Relaxed structures from a DFT study of an O vacancy in amorphous In-Ga-Zn oxide (In:Ga:Zn = 1:3:6)

They can include metastable forms and reference structures, such as a clean host or a free molecule. Learned potentials proposed many of the starting structures, and made any amorphous part.

A periodic cell (Ga21In7O83Zn42, charge +2), relaxed in r2SCAN:
153
Lattice="12.4841 0 0 0 12.4841 0 0 0 12.4841" pbc="T T T"
Zn 10.734 4.269 0.015
Zn 5.783 4.318 0.13
Zn 0.544 2.049 0.27
O 0.475 10.86 0.52
Zn 2.259 11.642 0.591
O 9.706 2.637 0.741
O 2.506 6.092 0.887
O 8.196 0.173 1.331
O 11.558 0.607 1.269
O 4.545 1.425 1.331
O 9.426 5.395 1.258
O 1.352 3.426 1.427
In 10.822 7.059 1.352
O 6.303 10.151 1.396
Zn 6.486 1.656 1.54
Zn 3.658 3.244 1.619
O 4.419 7.686 1.587
O 0.405 8.278 1.603
Ga 9.748 1.178 1.814
O 5.187 4.525 2.176
Zn 1.271 6.696 2.272
Ga 5.725 8.687 2.338
O 10.313 8.851 2.269
Zn 3.946 5.958 2.376
Zn 7.251 11.361 2.594
O 2.078 12.056 2.556
Ga 0.286 0.062 2.695
Zn 3.915 0.319 2.721
Zn 8.84 4.171 2.658
O 7.271 7.785 2.7
O 7.563 2.577 2.884
O 11.98 6.305 3.037
Ga 1.285 3.162 3.24
Ga 8.789 8.749 3.238
In 12.256 9.283 3.275
O 5.829 12.418 3.266
O 3.082 3.026 3.519
O 9.742 0.789 3.624
O 0.32 1.66 3.628
O 10.483 3.692 3.695
Zn 6.146 3.79 3.72
O 11.872 11.298 3.669
O 2.637 6.665 3.78
O 8.378 10.445 3.829
O 4.995 9.188 3.95
Ga 11.52 5.072 4.248
Zn 7.318 6.621 4.273
Zn 10.019 11.34 4.301
Zn 8.142 1.632 4.444
Zn 11.046 2.011 4.431
O 7.755 4.794 4.353
Zn 3.249 8.479 4.459
O 9.043 7.495 4.556
O 1.679 9.596 4.64
O 3.688 0.445 4.745
O 0.772 4.34 4.673
Zn 2.181 11.498 4.803
Ga 5.476 12.373 5.044
Ga 3.674 2.318 5.109
O 11.509 8.784 5.136
O 5.451 2.76 5.261
Ga 1.96 5.835 5.307
O 7.129 0.488 5.749
Ga 10.398 7.489 5.718
In 5.912 9.155 5.819
Zn 8.915 4.639 5.932
O 10.731 5.596 5.879
O 6.55 7.109 6.013
O 8.727 2.69 6.158
O 3.421 5.241 6.232
Zn 0.639 8.841 6.242
O 11.501 1.651 6.28
Zn 0.497 2.873 6.325
O 0.81 6.867 6.293
O 5.094 11.052 6.259
O 10.135 11.221 6.268
O 2.41 2.493 6.404
O 4.015 8.213 6.361
O 1.286 12.099 6.371
Zn 11.959 11.779 6.511
Zn 6.779 2.291 6.633
Zn 4.821 6.416 6.772
In 8.181 11.646 7.049
O 7.52 9.614 7.094
Ga 10.025 2.019 7.355
O 9.864 7.845 7.44
Zn 2.157 0.841 7.528
Zn 12.152 5.885 7.516
Zn 2.723 4.096 7.611
O 0.748 4.235 7.698
Zn 10.28 9.7 7.735
O 12.236 9.957 7.701
O 4.122 0.743 7.824
In 7.823 7.404 7.755
Zn 3.241 8.893 7.899
O 8.43 5.178 7.956
Ga 4.919 11.576 8.051
O 9.263 0.594 8.161
O 6.45 2.669 8.465
Zn 6.571 4.533 8.544
O 5.844 6.25 8.477
O 6.684 11.797 8.64
O 10.654 3.129 8.661
O 1.704 8.248 8.78
O 4.181 10.174 8.938
Ga 4.721 2.084 8.974
O 3.868 3.672 9.041
O 1.174 1.585 9.095
Ga 9.731 4.631 9.195
O 11.247 5.716 9.254
Ga 0.53 9.596 9.327
O 9.452 10.442 9.41
Zn 7.418 10.101 9.452
In 0.191 3.521 9.593
O 7.483 8.216 9.666
Zn 10.035 12.367 9.743
O 1.536 11.016 9.975
Zn 2.049 6.948 10.143
Zn 6.785 0.519 10.202
Ga 1.016 0.266 10.345
In 5.847 7.18 10.433
O 4.999 1.073 10.452
O 1.523 5.096 10.466
Zn 3.421 4.534 10.713
O 11.944 8.823 10.664
Zn 3.221 10.105 10.662
O 11.675 0.057 10.755
Zn 11.37 6.858 10.792
O 9.177 4.224 10.945
O 3.902 6.445 10.863
O 8.585 0.866 10.992
Zn 9.906 9.252 10.954
O 6.938 11.122 11.307
O 2.26 8.508 11.545
O 4.979 8.761 11.546
O 12.166 3.25 11.575
O 6.656 5.782 11.735
Ga 8.536 2.643 11.758
O 9.753 7.522 11.827
O 1.869 0.844 11.948
Zn 3.912 1.45 11.958
O 3.987 3.5 12.187
Zn 8.444 6.093 12.16
O 9.9 10.85 12.228
O 3.882 11.234 12.17
Ga 8.378 11.846 12.181
Zn 0.602 9.037 12.349
Ga 5.502 10.368 12.262
O 6.861 2.707 12.405
O 11.93 5.915 12.438
Ga 3.578 7.515 12.427
Ga 11.506 11.724 12.399
Zn 1.152 4.924 12.452

A periodic cell (Ga21In7O83Zn42, charge +2), relaxed in HSE06:
153
Lattice="12.4841 0 0 0 12.4841 0 0 0 12.4841" pbc="T T T"
Zn 5.783 4.323 0.134
Zn 0.571 2.072 0.252
O 0.479 10.866 0.499
Zn 2.26 11.652 0.585
O 9.702 2.626 0.739
O 2.506 6.111 0.889
O 8.197 0.173 1.325
O 11.55 0.594 1.269
O 4.549 1.427 1.336
O 9.423 5.394 1.259
O 1.352 3.438 1.429
In 10.825 7.034 1.355
O 6.294 10.145 1.396
Zn 6.492 1.667 1.531
Zn 3.667 3.244 1.626
O 4.418 7.701 1.588
O 0.408 8.29 1.616
Ga 9.752 1.166 1.806
O 5.172 4.532 2.187
Zn 1.282 6.718 2.284
Ga 5.726 8.688 2.345
O 10.316 8.817 2.257
Zn 3.943 5.977 2.369
O 2.074 12.072 2.541
Zn 7.247 11.358 2.584
Ga 0.284 0.058 2.684
Zn 3.92 0.316 2.725
Zn 8.836 4.175 2.669
O 7.268 7.785 2.697
O 7.55 2.584 2.891
O 11.984 6.287 3.022
Ga 1.285 3.156 3.236
Ga 8.789 8.744 3.216
In 12.239 9.284 3.267
O 5.823 12.397 3.275
O 3.073 3.003 3.521
O 9.74 0.795 3.615
O 0.308 1.662 3.601
O 11.869 11.289 3.644
O 10.469 3.706 3.721
Zn 6.141 3.791 3.728
O 2.639 6.67 3.792
O 8.4 10.442 3.789
O 5.013 9.17 3.968
Ga 11.528 5.075 4.247
Zn 7.321 6.637 4.288
Zn 10.02 11.347 4.3
Zn 8.143 1.633 4.441
Zn 11.048 2.013 4.418
O 7.741 4.808 4.355
O 9.044 7.505 4.542
Zn 3.256 8.485 4.474
O 1.684 9.598 4.65
O 0.775 4.34 4.664
O 3.691 0.433 4.751
Zn 2.176 11.496 4.825
Ga 5.478 12.367 5.047
Ga 3.67 2.303 5.106
O 11.513 8.766 5.117
O 5.44 2.749 5.261
Ga 1.962 5.833 5.308
O 7.13 0.481 5.747
Ga 10.388 7.492 5.707
In 5.912 9.16 5.836
Zn 8.926 4.628 5.913
O 10.732 5.608 5.867
O 6.556 7.126 6.031
O 8.721 2.688 6.163
O 3.418 5.251 6.237
Zn 0.631 8.823 6.23
O 11.494 1.68 6.269
Zn 0.501 2.879 6.329
O 0.81 6.854 6.294
O 5.102 11.054 6.266
O 10.129 11.219 6.267
O 2.411 2.487 6.4
O 4.027 8.224 6.38
O 1.276 12.104 6.383
Zn 11.958 11.751 6.537
Zn 6.772 2.282 6.629
Zn 4.817 6.427 6.789
In 8.183 11.657 7.049
O 7.523 9.636 7.086
Ga 10.029 2.025 7.351
O 9.842 7.848 7.419
Zn 2.161 0.843 7.537
Zn 12.149 5.87 7.515
Zn 2.728 4.089 7.601
O 0.749 4.229 7.712
Zn 10.267 9.695 7.737
O 12.228 9.937 7.703
O 4.124 0.739 7.839
In 7.821 7.402 7.755
Zn 3.258 8.909 7.919
O 8.436 5.182 7.962
O 9.283 0.589 8.147
Ga 4.931 11.582 8.053
O 6.432 2.68 8.45
Zn 6.601 4.536 8.548
O 5.834 6.237 8.486
O 6.692 11.798 8.639
O 10.658 3.136 8.652
O 1.718 8.253 8.783
O 4.188 10.193 8.948
Ga 4.723 2.086 8.976
O 1.161 1.579 9.098
O 3.834 3.646 9.051
Ga 9.735 4.628 9.195
O 11.231 5.727 9.249
Ga 0.532 9.585 9.325
Zn 7.43 10.095 9.444
O 9.454 10.437 9.418
In 0.198 3.512 9.593
O 7.455 8.208 9.639
Zn 10.023 12.368 9.748
O 1.522 11.017 9.962
Zn 6.774 0.495 10.215
Zn 2.063 6.953 10.15
Ga 1.006 0.263 10.343
In 5.848 7.168 10.432
O 5.004 1.087 10.456
O 1.517 5.099 10.472
Zn 3.417 4.538 10.708
O 11.954 8.815 10.665
Zn 3.209 10.124 10.661
O 11.672 0.054 10.753
Zn 11.354 6.854 10.796
O 9.178 4.205 10.936
O 3.906 6.448 10.866
O 8.577 0.86 10.997
Zn 9.931 9.263 10.977
O 6.94 11.113 11.316
O 2.272 8.514 11.548
O 12.16 3.241 11.557
O 4.999 8.74 11.55
O 6.657 5.789 11.736
Ga 8.537 2.636 11.76
O 9.752 7.525 11.832
O 1.87 0.846 11.935
Zn 3.922 1.475 11.959
O 3.985 3.512 12.189
Zn 8.435 6.11 12.184
O 9.903 10.862 12.234
O 3.886 11.211 12.176
Ga 8.377 11.843 12.182
Ga 5.504 10.35 12.26
O 6.866 2.716 12.403
O 11.918 5.909 12.439
Ga 3.59 7.525 12.424
Zn 0.616 9.038 12.356
Ga 11.51 11.731 12.396
Zn 10.726 4.259 12.482
Zn 1.152 4.947 12.456

A periodic cell (Ga21In7O83Zn42, charge +2), relaxed in r2SCAN:
153
Lattice="12.4841 0 0 0 12.4841 0 0 0 12.4841" pbc="T T T"
O 6.903 2.905 0.032
Zn 11.114 4.037 0.429
Zn 6.229 4.619 0.53
O 0.396 10.772 0.511
Zn 2.16 11.529 0.571
O 9.714 2.615 0.78
O 2.509 6.094 0.974
O 8.111 0.178 1.321
O 4.624 1.373 1.279
O 9.488 5.321 1.278
O 11.376 0.398 1.353
In 10.801 7.039 1.353
O 6.279 10.133 1.379
Zn 6.543 1.633 1.497
O 0.615 3.671 1.469
Zn 3.844 3.176 1.565
O 4.462 7.627 1.6
O 0.392 8.241 1.609
Ga 9.703 1.117 1.825
O 5.196 4.528 2.187
Zn 1.222 6.673 2.345
Ga 5.73 8.675 2.342
O 10.297 8.838 2.27
Zn 3.905 5.952 2.446
O 2.034 12.042 2.51
Zn 7.22 11.335 2.6
Ga 0.226 0.057 2.661
Zn 3.898 0.255 2.651
Zn 8.849 4.146 2.68
O 7.265 7.777 2.725
O 7.543 2.565 2.904
Ga 1.135 3.21 3.147
O 11.925 6.338 3.096
O 2.96 3.049 3.348
Ga 8.784 8.74 3.253
In 12.231 9.281 3.262
O 5.761 12.334 3.267
O 0.309 1.638 3.623
O 9.691 0.767 3.651
O 11.905 11.296 3.749
O 10.451 3.685 3.768
Zn 6.169 3.758 3.767
O 2.62 6.642 3.821
O 8.376 10.446 3.82
O 4.97 9.17 3.944
O 7.733 4.806 4.348
Ga 11.493 5.077 4.285
Zn 7.294 6.635 4.314
Zn 10.024 11.324 4.306
Zn 11.034 1.974 4.416
Zn 8.118 1.608 4.465
Zn 3.223 8.476 4.468
O 9.007 7.515 4.602
O 1.653 9.58 4.612
O 3.617 0.464 4.678
O 0.741 4.333 4.688
Zn 2.097 11.506 4.742
Ga 3.554 2.335 4.978
Ga 5.39 12.372 5.035
O 11.476 8.793 5.133
O 5.338 2.75 5.206
Ga 1.93 5.813 5.348
O 7.047 0.484 5.743
Ga 10.381 7.498 5.741
In 5.864 9.162 5.819
Zn 8.896 4.63 5.929
O 10.702 5.606 5.908
O 6.503 7.108 6.041
O 8.654 2.682 6.155
Zn 0.616 8.85 6.22
O 11.457 1.625 6.28
Zn 0.459 2.856 6.312
O 3.397 5.228 6.269
O 0.784 6.872 6.303
O 5.007 11.057 6.258
O 10.106 11.234 6.283
O 2.382 2.493 6.36
O 3.981 8.208 6.362
O 1.272 12.085 6.355
Zn 11.939 11.795 6.483
Zn 6.678 2.286 6.591
Zn 4.782 6.42 6.815
In 8.138 11.647 7.031
O 7.468 9.625 7.077
Ga 9.965 2.004 7.336
Zn 2.126 0.84 7.511
Zn 12.134 5.882 7.519
O 9.839 7.866 7.459
Zn 2.705 4.056 7.632
O 0.727 4.221 7.686
Zn 10.273 9.719 7.735
O 12.231 9.941 7.69
In 7.798 7.426 7.754
O 4.067 0.735 7.908
O 8.394 5.204 7.907
Zn 3.23 8.91 7.899
Ga 4.881 11.572 8.052
O 9.18 0.604 8.172
O 6.38 2.689 8.414
Zn 6.572 4.541 8.52
O 5.804 6.244 8.524
O 10.597 3.135 8.614
O 6.647 11.805 8.625
O 1.727 8.229 8.799
Ga 4.686 2.097 9.012
O 4.183 10.162 8.957
O 1.113 1.548 9.065
O 3.787 3.653 9.122
Ga 9.685 4.633 9.154
O 11.219 5.689 9.237
Ga 0.52 9.563 9.314
O 9.409 10.44 9.393
Zn 7.383 10.11 9.454
In 0.125 3.527 9.565
O 7.444 8.225 9.662
Zn 9.991 12.362 9.726
O 1.524 10.978 9.965
Zn 6.813 0.554 10.138
Zn 2.096 6.926 10.142
Ga 0.937 0.223 10.308
O 5.092 1.214 10.537
O 1.488 5.128 10.466
In 5.845 7.171 10.477
O 11.933 8.782 10.636
Zn 3.193 10.071 10.668
O 11.621 12.435 10.72
O 8.996 4.266 10.838
Zn 3.365 4.433 10.834
Zn 11.375 6.802 10.79
Zn 9.893 9.239 10.931
O 8.547 0.92 11.027
O 3.936 6.33 10.982
O 6.895 11.137 11.285
O 12.148 3.084 11.486
O 4.918 8.768 11.537
O 2.256 8.462 11.575
Ga 8.566 2.715 11.781
O 9.795 7.519 11.817
O 1.83 0.691 11.909
O 6.755 5.998 11.907
Zn 3.845 1.126 11.953
Zn 8.639 5.968 12.053
Ga 5.483 10.367 12.248
O 9.826 10.824 12.202
O 3.868 11.282 12.168
Ga 8.336 11.854 12.164
O 3.082 3.183 12.282
Zn 0.551 8.96 12.329
Zn 1.191 5.093 12.446
O 11.911 5.887 12.447
Ga 11.449 11.69 12.397
Zn 1.184 2.435 12.46
Ga 3.578 7.489 12.469

A periodic cell (Ga21In7O83Zn42, charge +2), relaxed in HSE06:
153
Lattice="12.4841 0 0 0 12.4841 0 0 0 12.4841" pbc="T T T"
O 6.913 2.912 0.029
Zn 11.127 4.023 0.431
Zn 6.224 4.621 0.524
O 0.401 10.78 0.488
Zn 2.161 11.543 0.571
O 9.722 2.6 0.769
O 2.505 6.109 0.969
O 8.114 0.18 1.317
O 4.628 1.374 1.288
O 9.48 5.318 1.281
O 11.375 0.391 1.354
In 10.797 7.016 1.355
O 6.267 10.128 1.381
Zn 6.55 1.645 1.489
O 0.621 3.662 1.471
Zn 3.841 3.17 1.575
O 4.455 7.642 1.6
O 0.397 8.257 1.622
Ga 9.706 1.111 1.819
O 5.185 4.533 2.181
Zn 1.228 6.692 2.349
Ga 5.725 8.676 2.349
O 10.297 8.806 2.256
Zn 3.899 5.967 2.432
O 2.031 12.056 2.502
Zn 7.216 11.332 2.589
Ga 0.225 0.052 2.661
Zn 3.906 0.248 2.658
Zn 8.849 4.157 2.698
O 7.257 7.777 2.726
O 7.536 2.574 2.909
Ga 1.131 3.202 3.146
O 11.927 6.326 3.083
Ga 8.781 8.734 3.23
In 12.212 9.277 3.256
O 5.758 12.312 3.279
O 2.95 3.03 3.352
O 9.689 0.773 3.643
O 0.297 1.636 3.611
O 11.899 11.282 3.725
O 10.448 3.696 3.783
Zn 6.162 3.765 3.765
O 2.621 6.643 3.828
O 8.396 10.441 3.78
O 4.984 9.153 3.962
Ga 11.501 5.082 4.283
Zn 7.295 6.651 4.329
Zn 10.022 11.329 4.307
Zn 11.031 1.977 4.411
O 7.719 4.818 4.354
Zn 8.118 1.61 4.463
Zn 3.227 8.477 4.482
O 9.01 7.519 4.581
O 1.656 9.579 4.622
O 3.624 0.456 4.684
O 0.742 4.334 4.679
Zn 2.093 11.5 4.764
Ga 3.553 2.324 4.976
Ga 5.393 12.365 5.04
O 11.477 8.776 5.117
O 5.332 2.747 5.199
Ga 1.931 5.81 5.346
O 7.047 0.481 5.744
Ga 10.369 7.498 5.728
In 5.863 9.167 5.834
Zn 8.9 4.624 5.922
O 10.701 5.615 5.895
O 6.51 7.125 6.059
O 8.65 2.68 6.159
Zn 0.606 8.831 6.209
O 11.449 1.647 6.274
Zn 0.464 2.855 6.315
O 3.393 5.239 6.273
O 0.783 6.859 6.301
O 5.014 11.059 6.267
O 10.098 11.234 6.282
O 2.385 2.487 6.356
O 3.992 8.22 6.38
O 1.262 12.092 6.364
Zn 11.936 11.774 6.51
Zn 6.671 2.284 6.587
Zn 4.779 6.431 6.833
In 8.138 11.659 7.034
O 7.47 9.648 7.065
Ga 9.967 2.009 7.335
O 9.815 7.869 7.435
Zn 2.132 0.839 7.519
Zn 12.131 5.865 7.515
Zn 2.708 4.053 7.622
O 0.726 4.211 7.696
Zn 10.261 9.713 7.735
O 12.222 9.924 7.692
In 7.795 7.429 7.754
O 4.07 0.731 7.924
O 8.399 5.21 7.913
Zn 3.247 8.928 7.917
Ga 4.893 11.579 8.057
O 9.201 0.598 8.161
O 6.362 2.702 8.4
Zn 6.597 4.546 8.532
O 5.792 6.233 8.536
O 10.599 3.142 8.608
O 6.655 11.807 8.628
O 1.74 8.235 8.797
Ga 4.688 2.101 9.014
O 4.189 10.183 8.969
O 1.1 1.54 9.065
O 3.76 3.634 9.127
Ga 9.69 4.634 9.155
O 11.208 5.699 9.232
Ga 0.521 9.552 9.311
O 9.413 10.432 9.402
Zn 7.395 10.107 9.452
In 0.13 3.517 9.561
O 7.416 8.221 9.636
Zn 9.983 12.358 9.733
O 1.509 10.978 9.951
Zn 2.112 6.935 10.147
Zn 6.798 0.535 10.157
Ga 0.931 0.22 10.308
O 5.094 1.23 10.541
O 1.48 5.14 10.466
In 5.846 7.162 10.478
O 11.945 8.772 10.637
Zn 3.182 10.093 10.668
O 11.619 12.443 10.724
O 8.993 4.256 10.829
Zn 3.35 4.437 10.824
Zn 11.372 6.794 10.796
O 8.539 0.916 11.031
O 3.94 6.332 10.987
Zn 9.918 9.243 10.953
O 6.897 11.131 11.296
O 12.166 3.094 11.476
O 4.936 8.751 11.539
O 2.268 8.471 11.575
Ga 8.57 2.713 11.78
O 9.798 7.513 11.818
O 1.839 0.692 11.894
O 6.757 5.992 11.893
Zn 3.849 1.152 11.958
Zn 8.639 5.965 12.055
Ga 5.482 10.352 12.247
O 9.83 10.837 12.204
O 3.872 11.264 12.172
Ga 8.337 11.855 12.165
O 3.083 3.192 12.287
Zn 0.566 8.964 12.336
Zn 1.188 5.102 12.446
Ga 11.453 11.697 12.395
Zn 1.193 2.435 12.453
O 11.905 5.884 12.457
Ga 3.587 7.497 12.463

A periodic cell (Ga21In7O83Zn42, charge +2), relaxed in r2SCAN:
153
Lattice="12.4841 0 0 0 12.4841 0 0 0 12.4841" pbc="T T T"
O 6.786 2.734 0.044
Zn 10.678 4.283 0.018
Zn 0.501 2.072 0.254
Zn 5.84 4.49 0.336
Zn 2.243 11.71 0.53
O 0.415 10.86 0.586
O 9.626 2.667 0.805
O 2.479 6.073 0.895
O 8.145 0.181 1.311
O 11.486 0.594 1.255
O 9.405 5.411 1.271
O 4.596 1.476 1.371
O 1.343 3.429 1.417
In 10.818 7.062 1.363
O 6.244 10.135 1.418
Zn 3.6 3.237 1.598
O 4.393 7.649 1.595
O 0.369 8.251 1.605
Zn 6.52 1.586 1.742
Ga 9.72 1.152 1.809
O 5.168 4.549 2.256
Zn 1.241 6.673 2.278
Ga 5.685 8.665 2.345
O 10.288 8.842 2.29
Zn 3.893 5.95 2.414
Ga 0.261 0.025 2.626
Zn 7.256 11.312 2.566
O 2.071 12.042 2.554
Zn 3.901 0.293 2.67
Zn 8.854 4.159 2.673
O 7.243 7.788 2.729
O 7.573 2.594 2.974
O 11.955 6.275 3.048
Ga 1.251 3.138 3.233
O 5.836 12.406 3.236
Ga 8.769 8.74 3.267
In 12.242 9.28 3.272
O 3.049 3.011 3.508
O 9.73 0.758 3.621
O 0.296 1.623 3.588
O 10.475 3.655 3.721
O 11.873 11.295 3.673
Zn 6.142 3.812 3.774
O 2.588 6.634 3.803
O 8.375 10.449 3.84
O 4.936 9.165 3.95
Ga 11.505 5.043 4.264
Zn 7.293 6.611 4.285
Zn 10.027 11.324 4.308
Zn 11.052 1.963 4.433
O 7.764 4.798 4.375
Zn 8.178 1.603 4.482
Zn 3.2 8.448 4.464
O 9.011 7.493 4.592
O 1.64 9.572 4.623
O 3.691 0.43 4.716
O 0.745 4.298 4.689
Zn 2.135 11.495 4.725
Ga 5.457 12.322 5.015
Ga 3.636 2.294 5.092
O 11.474 8.79 5.138
O 5.396 2.793 5.286
Ga 1.919 5.798 5.331
O 7.098 0.461 5.732
Ga 10.392 7.471 5.723
In 5.853 9.099 5.808
Zn 8.91 4.628 5.949
O 10.715 5.578 5.89
O 6.496 7.047 6.024
O 8.701 2.675 6.172
Zn 0.615 8.823 6.234
O 11.449 1.608 6.308
O 3.369 5.2 6.266
O 0.761 6.845 6.294
O 5.077 11.019 6.251
O 10.119 11.248 6.297
O 1.28 12.07 6.326
O 2.384 2.445 6.407
Zn 0.462 2.826 6.359
O 3.965 8.161 6.365
Zn 11.961 11.747 6.507
Zn 6.744 2.282 6.569
Zn 4.781 6.363 6.793
O 7.527 9.531 6.968
In 8.133 11.551 6.984
Ga 9.968 1.983 7.379
Zn 2.123 0.787 7.523
Zn 12.124 5.863 7.537
O 9.868 7.812 7.454
Zn 2.696 4.032 7.635
O 0.718 4.204 7.712
In 7.808 7.398 7.723
Zn 10.272 9.667 7.743
O 12.222 9.943 7.696
O 4.068 0.658 7.887
Zn 3.199 8.834 7.913
O 8.417 5.151 7.964
Ga 4.91 11.505 8.06
O 9.054 0.625 8.218
O 6.475 2.588 8.439
Zn 6.589 4.479 8.529
O 5.8 6.162 8.49
O 6.692 11.72 8.577
O 10.605 3.091 8.682
O 1.654 8.197 8.784
O 4.175 10.097 8.938
Ga 4.692 2.003 8.985
O 1.116 1.551 9.065
O 3.858 3.591 9.06
Ga 9.703 4.606 9.224
O 11.222 5.685 9.28
Ga 0.512 9.575 9.328
O 9.422 10.42 9.383
Zn 7.173 0.872 9.58
In 0.157 3.484 9.608
O 7.42 8.199 9.609
Zn 7.391 10.1 9.559
Zn 10.007 12.316 9.705
O 1.531 10.992 9.946
Zn 2.017 6.908 10.156
Ga 0.967 0.236 10.326
O 5.351 1.043 10.37
In 5.812 7.156 10.411
O 1.521 5.035 10.479
Zn 3.426 4.505 10.72
O 11.921 8.835 10.676
Zn 3.2 10.077 10.665
O 11.623 12.46 10.683
Zn 11.343 6.876 10.79
O 3.871 6.421 10.852
O 8.577 0.936 10.986
O 9.097 4.22 10.962
Zn 9.9 9.299 10.99
O 6.952 10.973 11.321
O 2.223 8.469 11.544
O 12.073 3.252 11.575
O 4.953 8.709 11.557
Ga 8.461 2.662 11.824
O 6.654 5.86 11.8
O 9.748 7.558 11.84
O 1.625 0.766 11.967
Zn 4.888 1.806 11.979
Ga 8.285 11.901 12.114
O 4.119 3.611 12.227
Zn 8.437 6.17 12.186
O 9.835 10.914 12.199
O 3.85 11.152 12.181
Ga 5.484 10.328 12.257
O 11.899 5.917 12.429
Ga 3.562 7.497 12.425
Zn 0.601 9.061 12.37
Ga 11.478 11.729 12.373
Zn 1.115 4.931 12.455

A periodic cell (Ga21In7O83Zn42, charge +2), relaxed in HSE06:
153
Lattice="12.4841 0 0 0 12.4841 0 0 0 12.4841" pbc="T T T"
O 6.79 2.734 0.033
Zn 0.527 2.094 0.238
Zn 5.835 4.488 0.333
Zn 2.241 11.714 0.527
O 0.415 10.863 0.572
O 9.625 2.652 0.797
O 2.479 6.093 0.897
O 8.144 0.183 1.302
O 11.479 0.583 1.256
O 9.404 5.411 1.277
O 4.605 1.474 1.373
O 1.353 3.438 1.419
In 10.828 7.04 1.37
O 6.231 10.131 1.42
Zn 3.613 3.233 1.601
O 4.391 7.666 1.595
O 0.369 8.259 1.618
Zn 6.532 1.595 1.728
Ga 9.722 1.142 1.8
O 5.154 4.552 2.26
Zn 1.253 6.694 2.292
O 10.293 8.81 2.283
Zn 3.892 5.968 2.404
Ga 5.686 8.666 2.352
O 2.069 12.055 2.545
Ga 0.259 0.02 2.616
Zn 7.249 11.312 2.557
Zn 3.91 0.297 2.68
Zn 8.851 4.167 2.689
O 7.241 7.787 2.724
O 7.563 2.602 2.977
O 11.963 6.258 3.038
Ga 1.258 3.13 3.228
Ga 8.77 8.735 3.247
O 5.837 12.396 3.247
In 12.228 9.279 3.268
O 3.046 2.982 3.509
O 9.726 0.764 3.612
O 0.287 1.626 3.561
O 10.465 3.668 3.744
O 11.871 11.285 3.651
Zn 6.136 3.811 3.779
O 2.594 6.638 3.813
O 8.394 10.445 3.8
O 4.956 9.146 3.967
Ga 11.515 5.043 4.264
Zn 7.294 6.629 4.303
Zn 10.025 11.33 4.304
Zn 11.054 1.965 4.419
O 7.748 4.812 4.377
Zn 8.178 1.607 4.478
Zn 3.208 8.454 4.479
O 9.009 7.506 4.583
O 1.641 9.57 4.625
O 3.697 0.419 4.722
O 0.753 4.296 4.677
Zn 2.128 11.491 4.735
Ga 5.462 12.317 5.019
Ga 3.637 2.279 5.093
O 11.478 8.77 5.122
O 5.391 2.78 5.288
Ga 1.924 5.795 5.33
O 7.103 0.453 5.732
Ga 10.381 7.472 5.713
In 5.855 9.104 5.825
Zn 8.916 4.619 5.935
O 10.715 5.588 5.877
O 6.503 7.064 6.046
O 8.694 2.674 6.175
Zn 0.608 8.801 6.222
O 11.444 1.631 6.295
O 3.369 5.21 6.269
O 0.765 6.829 6.295
O 5.088 11.021 6.258
O 10.113 11.242 6.293
O 1.271 12.072 6.331
O 2.385 2.44 6.403
Zn 0.466 2.828 6.364
O 3.978 8.175 6.384
Zn 11.962 11.714 6.525
Zn 6.741 2.266 6.574
Zn 4.779 6.375 6.815
O 7.529 9.551 6.962
In 8.138 11.561 6.988
Ga 9.973 1.988 7.371
O 9.848 7.812 7.436
Zn 2.127 0.785 7.525
Zn 12.12 5.846 7.535
Zn 2.701 4.029 7.623
O 0.719 4.198 7.724
In 7.808 7.405 7.723
Zn 10.262 9.66 7.747
O 12.215 9.922 7.698
O 4.073 0.659 7.889
Zn 3.219 8.855 7.932
O 8.421 5.154 7.97
Ga 4.921 11.515 8.061
O 9.075 0.622 8.202
O 6.461 2.589 8.438
Zn 6.614 4.48 8.537
O 5.784 6.145 8.508
O 6.7 11.725 8.575
O 10.614 3.1 8.666
O 1.67 8.204 8.785
O 4.18 10.125 8.95
Ga 4.686 2.006 8.983
O 1.105 1.545 9.065
O 3.832 3.574 9.066
Ga 9.708 4.601 9.222
O 11.207 5.696 9.276
Ga 0.514 9.563 9.326
O 9.422 10.413 9.392
Zn 7.149 0.87 9.593
In 0.165 3.477 9.607
O 7.39 8.195 9.585
Zn 7.395 10.098 9.562
Zn 9.995 12.313 9.707
O 1.514 10.992 9.935
Zn 2.032 6.916 10.163
Ga 0.953 0.232 10.322
O 5.333 1.051 10.37
In 5.815 7.144 10.415
O 1.517 5.04 10.483
Zn 3.424 4.512 10.714
O 11.928 8.826 10.675
Zn 3.188 10.1 10.665
O 11.617 12.458 10.681
Zn 11.322 6.872 10.796
O 9.1 4.193 10.948
O 3.876 6.427 10.858
O 8.562 0.928 10.983
Zn 9.922 9.31 11.014
O 6.955 10.963 11.33
O 2.233 8.479 11.548
O 12.073 3.246 11.557
O 4.971 8.694 11.56
Ga 8.463 2.654 11.822
O 6.656 5.868 11.807
O 9.746 7.565 11.851
O 1.617 0.761 11.956
Zn 4.883 1.819 11.98
Ga 8.283 11.897 12.112
O 4.117 3.617 12.224
Zn 8.423 6.203 12.231
O 9.839 10.929 12.204
O 3.853 11.138 12.189
Ga 5.483 10.313 12.256
O 11.887 5.91 12.432
Ga 3.571 7.509 12.422
Zn 0.609 9.059 12.377
Ga 11.482 11.738 12.37
Zn 10.668 4.275 12.483
Zn 1.117 4.953 12.456
